Relaxed structures: R32 Ni3S2(21-31) on I4/mmm Nd2O2Te(103)

2 cells of Ni3S2(21-31) on 2 of Nd2O2Te(103), with [1-10-1] along [010]; the film is strained by +0.8% and −2.2% in the plane and +0.7% along its normal. The learned potential PET-MAD placed the film on the substrate, for up to three pairs of terminations. DFT then relaxed up to 6 Å on each side of the interface, with the rest of the substrate held and the rest of the film rigid, and the same atoms of each slab alone.

The interface (28 Nd, 42 Ni, 28 O, 28 S and 14 Te atoms), relaxed in r2SCAN+rVV10:
140
Lattice="4.0456 0 0 0 17.6846 0 0 0 46.08" pbc="T T F"
O 2.025 3.983 6.554
O 0.002 12.826 6.554
Nd 2.021 1.726 7.268
Nd 4.042 4.866 7.276
Te 2.017 7.786 7.251
Nd 4.044 10.568 7.268
Nd 2.019 13.708 7.276
Te 4.04 16.628 7.251
O 0 2.642 8.031
O 2.023 11.484 8.031
O 2.024 1.303 9.543
O 0.001 10.145 9.543
Te 2.023 5.015 10.237
Nd 4.044 7.848 10.171
Te 0.001 13.857 10.237
Nd 2.021 16.691 10.171
Nd 0 2.17 10.391
Nd 2.023 11.012 10.391
O 2.023 8.751 11.027
O 0 17.593 11.027
O 0 7.379 12.546
O 2.023 16.221 12.546
Nd 0 5.143 13.217
Nd 2.023 13.985 13.217
Te 2.023 2.264 13.281
Nd 2.023 8.226 13.345
Te 0 11.106 13.281
Nd 0 17.069 13.345
O 2.023 5.99 14.017
O 0 14.833 14.017
O 0 4.602 15.488
O 2.023 13.445 15.488
Nd 0 2.367 16.16
Te 0 8.329 16.224
Nd 2.023 11.209 16.16
Te 2.023 17.172 16.224
Nd 2.023 5.45 16.288
Nd 0 14.292 16.288
O 2.023 3.214 16.959
O 0 12.056 16.959
O 0 1.826 18.431
O 2.023 10.668 18.431
Nd 2.023 8.432 19.102
Nd 0 17.275 19.102
Nd 2.023 2.673 19.23
Te 0 5.553 19.166
Nd 0 11.516 19.23
Te 2.023 14.395 19.166
O 2.023 0.438 19.902
O 0 9.28 19.902
O 1.965 7.913 21.376
O 0.058 16.706 21.359
Nd 1.892 5.684 22.061
Nd 0.124 14.483 22.079
Te 3.957 2.823 22.153
Nd 3.99 8.79 22.204
Te 2.096 11.678 22.206
Nd 2.082 17.599 22.184
O 2.142 15.332 22.845
O 3.916 6.538 22.86
O 1.806 5.146 24.357
O 0.203 13.939 24.449
Te 0.102 0.044 24.945
Te 1.964 9.052 24.996
Nd 3.815 6.03 25.121
Nd 2.248 14.953 25.103
Nd 1.768 2.985 25.183
Nd 0.229 11.869 25.44
O 3.779 3.809 25.901
O 2.263 12.735 26.253
S 1.409 6.277 27.559
S 1.014 15.162 27.657
Ni 2.079 13.338 28.219
S 3.077 0.138 28.327
Ni 2.343 4.563 28.407
Ni 3.412 6.768 28.371
S 3.364 8.949 28.385
Ni 3.065 15.649 28.382
Ni 1.343 8.115 28.756
Ni 1.05 17.013 28.804
S 1.334 2.834 29.185
S 1.243 11.597 29.237
Ni 2.224 1.01 30.133
Ni 3.362 3.176 30.125
Ni 2.32 9.827 30.118
Ni 3.276 12.027 30.084
S 3.184 14.212 30.12
S 3.356 5.387 30.195
Ni 1.207 13.357 30.603
Ni 1.299 4.51 30.67
S 1.305 8.088 31.053
S 1.235 16.94 31.064
S 3.278 1.886 31.935
Ni 2.309 6.312 31.918
S 3.302 10.733 31.933
Ni 2.248 15.149 31.909
Ni 3.343 8.51 31.974
Ni 3.287 17.349 31.974
Ni 1.242 1.01 32.425
Ni 1.281 9.852 32.411
S 1.293 4.556 32.881
S 1.277 13.393 32.855
Ni 2.3 2.791 33.728
S 3.305 7.207 33.749
Ni 2.3 11.633 33.728
S 3.305 16.049 33.749
Ni 3.333 4.987 33.755
Ni 3.333 13.83 33.755
Ni 1.275 6.33 34.215
Ni 1.275 15.173 34.215
S 1.279 1.024 34.644
S 1.279 9.866 34.644
Ni 3.318 1.454 35.543
Ni 3.318 10.296 35.543
S 3.291 3.675 35.57
Ni 2.322 8.117 35.567
S 3.291 12.517 35.57
Ni 2.322 16.959 35.567
Ni 1.226 2.818 35.996
Ni 1.226 11.66 35.996
S 1.338 6.378 36.414
S 1.338 15.22 36.414
Ni 2.28 4.62 37.224
Ni 2.28 13.462 37.224
S 3.278 0.292 37.441
Ni 3.415 6.844 37.405
S 3.278 9.134 37.441
Ni 3.415 15.686 37.405
Ni 3.239 2.444 37.764
Ni 3.239 11.287 37.764
Ni 1.322 8.111 37.91
Ni 1.322 16.954 37.91
Ni 0.311 4.512 38.982
Ni 0.311 13.354 38.982
S 2.328 3.672 39.255
S 2.328 12.515 39.255
Ni 2.324 5.891 39.458
S 0.321 6.687 39.476
Ni 2.324 14.733 39.458
S 0.321 15.529 39.476

The strained slab of R32 Ni3S2(21-31) alone (42 Ni and 28 S atoms), relaxed in r2SCAN+rVV10:
70
Lattice="4.0456 0 0 0 17.6846 0 0 0 25.6" pbc="T T F"
S 1.256 6.316 6.806
S 1.256 15.158 6.806
Ni 3.279 6.772 7.649
Ni 3.279 15.615 7.649
S 3.25 0.114 7.66
S 3.25 8.956 7.66
Ni 2.136 4.649 7.808
Ni 2.136 13.491 7.808
Ni 1.239 8.117 8.061
Ni 1.239 16.959 8.061
S 1.276 2.845 8.579
S 1.276 11.687 8.579
Ni 2.283 1.015 9.43
Ni 2.283 9.857 9.43
Ni 3.292 3.232 9.473
S 3.279 5.441 9.504
Ni 3.292 12.074 9.473
S 3.279 14.283 9.504
Ni 1.222 4.551 10.046
Ni 1.222 13.393 10.046
S 1.28 8.123 10.364
S 1.28 16.966 10.364
S 3.294 1.919 11.268
Ni 2.287 6.358 11.257
Ni 3.33 8.544 11.295
S 3.294 10.761 11.268
Ni 2.287 15.2 11.257
Ni 3.33 17.386 11.295
Ni 1.274 1.044 11.742
Ni 1.274 9.886 11.742
S 1.294 4.601 12.23
S 1.294 13.443 12.23
Ni 2.31 2.841 13.066
Ni 3.343 5.037 13.093
S 3.315 7.257 13.087
Ni 2.31 11.683 13.066
Ni 3.343 13.879 13.093
S 3.315 16.099 13.087
Ni 1.285 6.38 13.553
Ni 1.285 15.222 13.553
S 1.289 1.073 13.982
S 1.289 9.916 13.982
Ni 3.328 1.504 14.88
S 3.301 3.724 14.908
Ni 2.332 8.166 14.905
Ni 3.328 10.346 14.88
S 3.301 12.566 14.908
Ni 2.332 17.009 14.905
Ni 1.236 2.867 15.334
Ni 1.236 11.71 15.334
S 1.348 6.428 15.752
S 1.348 15.27 15.752
Ni 2.29 4.67 16.562
Ni 2.29 13.512 16.562
Ni 3.425 6.894 16.743
Ni 3.425 15.736 16.743
S 3.288 0.342 16.779
S 3.288 9.184 16.779
Ni 3.25 2.494 17.101
Ni 3.25 11.336 17.101
Ni 1.333 8.161 17.248
Ni 1.333 17.003 17.248
Ni 0.321 4.562 18.32
Ni 0.321 13.404 18.32
S 2.338 3.722 18.593
S 2.338 12.564 18.593
Ni 2.334 5.941 18.796
S 0.331 6.736 18.813
Ni 2.334 14.783 18.796
S 0.331 15.579 18.813
